Relaxed surfaces of KBiO3 (Pn-3)

Miller indices refer to the conventional cell with roughly a = 10.0 Å. A slab's termination, or an adsorbate's site, needn't be the most stable one. Unless it was free, the lattice is the bulk crystal's, which may come from another functional.

A (210) slab (36 Bi, 36 K and 108 O atoms), relaxed in r2SCAN with the first 90 atoms held:
180
Lattice="10.0387 0 0 0 22.4471 0 0 0 30.7198" pbc="T T F"
O 2.54 1.64 12.018
K 5.965 9.402 12.269
Bi 0.905 5.612 12.416
Bi 4.115 5.612 12.416
O 6.126 16.835 12.416
O 8.932 16.835 12.416
K 5.965 1.822 12.562
O 2.54 9.583 12.814
O 7.529 4.357 13.043
Bi 7.529 15.4 13.133
K 0.946 18.934 13.115
O 0.377 11.637 13.176
Bi 2.51 11.628 13.225
O 4.642 11.583 13.202
O 4.155 3.691 13.342
O 0.865 3.718 13.396
O 7.529 11.718 13.405
K 0 8.979 13.538
K 5.019 20.202 13.538
O 2.48 21.144 13.489
O 7.559 19.26 13.587
O 2.51 6.239 13.671
O 9.174 14.24 13.68
O 5.884 14.266 13.734
Bi 2.51 2.558 13.943
Bi 7.529 6.33 13.851
O 9.661 6.321 13.901
O 5.397 6.374 13.874
O 2.51 13.601 14.033
K 9.093 21.471 13.961
O 7.499 8.374 14.262
K 4.074 16.136 14.514
O 1.107 1.122 14.66
O 3.913 1.122 14.66
Bi 5.924 12.346 14.66
Bi 9.134 12.346 14.66
K 4.074 8.556 14.807
O 7.499 16.317 15.058
O 2.51 11.091 15.288
K 9.093 3.221 15.36
O 5.397 18.318 15.447
O 9.661 18.371 15.42
Bi 2.51 22.134 15.378
Bi 7.529 18.362 15.47
O 5.884 10.425 15.587
O 9.174 10.452 15.641
O 7.559 5.431 15.734
O 2.51 18.453 15.65
O 2.48 3.547 15.832
K 5.019 4.489 15.783
K 0 15.713 15.783
O 7.529 12.973 15.915
O 0.865 20.974 15.925
O 4.155 21 15.978
O 0.377 13.055 16.145
Bi 2.51 13.064 16.096
O 4.642 13.108 16.118
K 0.946 5.758 16.206
Bi 7.529 9.292 16.187
O 7.529 20.335 16.278
O 2.54 15.109 16.507
K 5.965 0.423 16.759
O 6.126 7.856 16.905
O 8.932 7.856 16.905
Bi 0.905 19.08 16.905
Bi 4.115 19.08 16.905
K 5.965 15.29 17.051
O 2.54 0.604 17.303
O 7.529 17.825 17.533
Bi 7.529 6.421 17.623
K 0.946 9.955 17.605
Bi 2.51 2.649 17.714
O 4.642 2.605 17.692
O 0.377 2.658 17.665
O 4.155 17.16 17.832
O 7.529 2.74 17.895
O 0.865 17.186 17.885
K 0 0 18.027
K 5.019 11.224 18.027
O 2.48 12.166 17.978
O 7.559 10.281 18.076
O 5.884 5.288 18.223
O 9.174 5.261 18.17
O 2.51 19.708 18.16
Bi 7.529 19.798 18.341
Bi 2.51 16.026 18.432
O 5.397 19.843 18.363
O 9.661 19.789 18.39
O 2.51 4.622 18.522
K 9.093 12.492 18.45
K 6.478 19.102 7.521
O 2.586 18.617 8.172
O 9.09 15.4 8.517
K 0.081 17.858 8.672
O 0.481 20.603 8.703
O 4.73 20.458 8.786
O 7.661 20.848 8.913
Bi 2.624 20.421 8.967
O 5.471 15.147 9.132
O 0.435 12.732 9.332
O 5.861 0.945 9.444
Bi 7.382 15.456 9.439
Bi 2.071 11.562 9.464
O 2.643 22.413 9.536
O 7.349 17.507 9.724
K 4.105 2.814 9.796
O 3.67 9.948 9.886
K 4.449 17.682 10.036
O 7.53 3.154 10.125
Bi 5.984 21.556 10.137
Bi 9.225 21.133 10.226
O 0.971 9.982 10.251
K 0.045 2.349 10.932
K 8.838 11.516 10.932
O 5.394 4.877 10.964
Bi 7.521 4.882 11.049
O 9.643 4.93 10.966
Bi 2.473 8.663 10.976
O 2.555 19.999 10.98
O 9.293 19.277 11.102
O 6.025 19.585 11.121
O 2.516 4.972 11.211
O 7.65 14.397 11.208
O 2.581 12.47 11.317
K 5.003 13.497 11.259
O 0.874 7.5 11.43
K 0.523 14.416 11.38
O 7.727 21.979 11.422
O 4.133 7.556 11.474
O 0.45 22.121 11.529
Bi 7.529 18.308 11.711
Bi 2.611 22.064 11.657
O 7.492 6.845 11.774
O 4.694 22.042 11.76
K 3.841 6.977 18.741
O 7.45 21.768 18.98
Bi 9.159 3.394 19.133
O 3.93 14.576 19.131
Bi 5.934 3.314 19.155
O 1.106 14.483 19.158
K 4.06 22.086 19.223
O 7.677 7.3 19.577
O 2.504 2.098 19.739
O 5.316 8.886 19.743
Bi 2.578 13.142 19.781
Bi 7.485 9.34 19.947
O 5.895 1.349 20.125
O 9.222 1.487 20.054
O 2.612 9.61 20.143
K 0.266 6.814 20.169
O 9.513 9.597 20.23
O 2.433 16.92 20.248
K 5.016 17.622 20.248
O 7.569 18.754 20.208
K 9.671 16.576 20.265
O 7.537 3.951 20.395
O 4.233 12.145 20.447
K 1.353 19.262 20.477
O 0.354 4.135 20.619
O 4.71 3.963 20.654
Bi 2.536 4.096 20.681
Bi 7.626 0.429 20.844
O 6.574 10.989 20.861
O 1.124 12.174 20.872
O 2.72 6.078 21.008
K 5.694 6.279 21.238
Bi 4.562 10.188 21.163
O 9.312 21.397 21.253
Bi 1.282 10.208 21.617
K 1.064 1.052 21.75
Bi 8.147 19.848 21.847
O 6.549 21.062 21.878
O 7.032 8.465 22.165
O 2.477 3.116 22.452
O 7.657 1.327 22.618
K 5.001 2.195 22.59
O 5.826 8.759 22.623
O 9.36 18.509 22.575
K 8.93 3.568 22.662
O 3.258 10.383 22.695

A (210) slab (36 Bi, 36 K and 108 O atoms), relaxed in r2SCAN with the first 90 atoms held:
180
Lattice="10.0387 0 0 0 22.4471 0 0 0 30.7198" pbc="T T F"
O 2.54 1.64 12.018
K 5.965 9.402 12.269
Bi 0.905 5.612 12.416
Bi 4.115 5.612 12.416
O 6.126 16.835 12.416
O 8.932 16.835 12.416
K 5.965 1.822 12.562
O 2.54 9.583 12.814
O 7.529 4.357 13.043
Bi 7.529 15.4 13.133
K 0.946 18.934 13.115
O 0.377 11.637 13.176
Bi 2.51 11.628 13.225
O 4.642 11.583 13.202
O 4.155 3.691 13.342
O 0.865 3.718 13.396
O 7.529 11.718 13.405
K 0 8.979 13.538
K 5.019 20.202 13.538
O 2.48 21.144 13.489
O 7.559 19.26 13.587
O 2.51 6.239 13.671
O 9.174 14.24 13.68
O 5.884 14.266 13.734
Bi 2.51 2.558 13.943
Bi 7.529 6.33 13.851
O 9.661 6.321 13.901
O 5.397 6.374 13.874
O 2.51 13.601 14.033
K 9.093 21.471 13.961
O 7.499 8.374 14.262
K 4.074 16.136 14.514
O 1.107 1.122 14.66
O 3.913 1.122 14.66
Bi 5.924 12.346 14.66
Bi 9.134 12.346 14.66
K 4.074 8.556 14.807
O 7.499 16.317 15.058
O 2.51 11.091 15.288
K 9.093 3.221 15.36
O 5.397 18.318 15.447
O 9.661 18.371 15.42
Bi 2.51 22.134 15.378
Bi 7.529 18.362 15.47
O 5.884 10.425 15.587
O 9.174 10.452 15.641
O 7.559 5.431 15.734
O 2.51 18.453 15.65
O 2.48 3.547 15.832
K 5.019 4.489 15.783
K 0 15.713 15.783
O 7.529 12.973 15.915
O 0.865 20.974 15.925
O 4.155 21 15.978
O 0.377 13.055 16.145
Bi 2.51 13.064 16.096
O 4.642 13.108 16.118
K 0.946 5.758 16.206
Bi 7.529 9.292 16.187
O 7.529 20.335 16.278
O 2.54 15.109 16.507
K 5.965 0.423 16.759
O 6.126 7.856 16.905
O 8.932 7.856 16.905
Bi 0.905 19.08 16.905
Bi 4.115 19.08 16.905
K 5.965 15.29 17.051
O 2.54 0.604 17.303
O 7.529 17.825 17.533
Bi 7.529 6.421 17.623
K 0.946 9.955 17.605
Bi 2.51 2.649 17.714
O 4.642 2.605 17.692
O 0.377 2.658 17.665
O 4.155 17.16 17.832
O 7.529 2.74 17.895
O 0.865 17.186 17.885
K 0 0 18.027
K 5.019 11.224 18.027
O 2.48 12.166 17.978
O 7.559 10.281 18.076
O 5.884 5.288 18.223
O 9.174 5.261 18.17
O 2.51 19.708 18.16
Bi 7.529 19.798 18.341
Bi 2.51 16.026 18.432
O 5.397 19.843 18.363
O 9.661 19.789 18.39
O 2.51 4.622 18.522
K 9.093 12.492 18.45
K 6.478 19.088 7.529
O 2.584 18.614 8.175
O 9.033 15.421 8.43
K 0.076 17.849 8.661
O 0.479 20.6 8.703
O 4.728 20.455 8.787
O 7.658 20.85 8.911
Bi 2.622 20.418 8.968
O 5.452 15.156 9.148
O 5.852 0.941 9.444
O 0.42 12.735 9.367
Bi 7.369 15.456 9.429
Bi 2.068 11.575 9.458
O 2.641 22.411 9.536
O 7.35 17.508 9.727
K 4.097 2.82 9.799
O 3.685 9.949 9.901
K 4.443 17.674 10.045
O 7.534 3.15 10.128
Bi 5.982 21.55 10.138
O 0.977 9.982 10.24
Bi 9.224 21.133 10.225
K 0.048 2.351 10.93
K 8.837 11.493 10.929
O 5.395 4.872 10.965
Bi 7.52 4.881 11.049
O 9.642 4.931 10.966
Bi 2.479 8.668 10.972
O 2.554 20 10.982
O 9.291 19.278 11.103
O 6.023 19.583 11.122
O 2.516 4.964 11.214
O 7.659 14.405 11.201
O 2.585 12.471 11.321
K 5.013 13.478 11.253
O 0.881 7.501 11.431
K 0.539 14.397 11.412
O 7.724 21.979 11.421
O 4.134 7.551 11.479
O 0.448 22.122 11.529
Bi 7.529 18.305 11.711
Bi 2.609 22.064 11.657
O 7.492 6.844 11.773
O 4.694 22.043 11.759
K 3.843 6.981 18.739
O 7.449 21.768 18.98
Bi 9.159 3.395 19.133
O 3.928 14.582 19.139
Bi 5.934 3.317 19.154
O 1.108 14.488 19.161
K 4.06 22.087 19.223
O 7.676 7.299 19.575
O 2.505 2.098 19.74
O 5.315 8.888 19.74
Bi 2.577 13.14 19.782
Bi 7.483 9.34 19.948
O 5.895 1.351 20.125
O 9.222 1.488 20.052
O 2.613 9.609 20.143
K 0.263 6.817 20.168
O 9.512 9.595 20.231
O 2.431 16.93 20.247
K 5.019 17.624 20.247
O 7.569 18.756 20.209
K 9.665 16.583 20.26
O 7.538 3.951 20.395
O 4.233 12.147 20.447
K 1.351 19.272 20.479
O 0.355 4.133 20.621
O 4.709 3.966 20.654
Bi 2.536 4.097 20.678
Bi 7.626 0.432 20.844
O 6.572 10.994 20.855
O 1.12 12.174 20.869
O 2.718 6.079 21.009
K 5.69 6.288 21.242
Bi 4.564 10.188 21.165
O 9.312 21.399 21.252
Bi 1.281 10.208 21.616
K 1.058 1.06 21.754
Bi 8.148 19.851 21.848
O 6.551 21.065 21.881
O 7.031 8.47 22.159
O 2.481 3.12 22.453
O 7.66 1.33 22.616
K 5.004 2.197 22.59
O 5.822 8.765 22.618
O 9.365 18.513 22.572
K 8.921 3.578 22.662
O 3.255 10.387 22.693
